Relaxed structures from a DFT study of gaseous PH; name: phosphorus monohydride

They can include metastable forms and fragments. An ion may have rearranged or come apart. Learned potentials proposed many of the starting structures.

The neutral form of PH (1 H and 1 P atoms, triplet), relaxed in ωB97X-D3(BJ):
2
pbc="F F F"
P 0.31 -0.249 -0.591
H -0.31 0.249 0.591

The cation of PH (1 H and 1 P atoms, charge +1, doublet), relaxed in ωB97X-D3(BJ):
2
pbc="F F F"
P 0.322 -0.264 -0.58
H -0.322 0.264 0.58

The anion of PH (1 H and 1 P atoms, charge -1, doublet), relaxed in ωB97X-D3(BJ):
2
pbc="F F F"
P 0.279 -0.254 -0.611
H -0.279 0.254 0.611
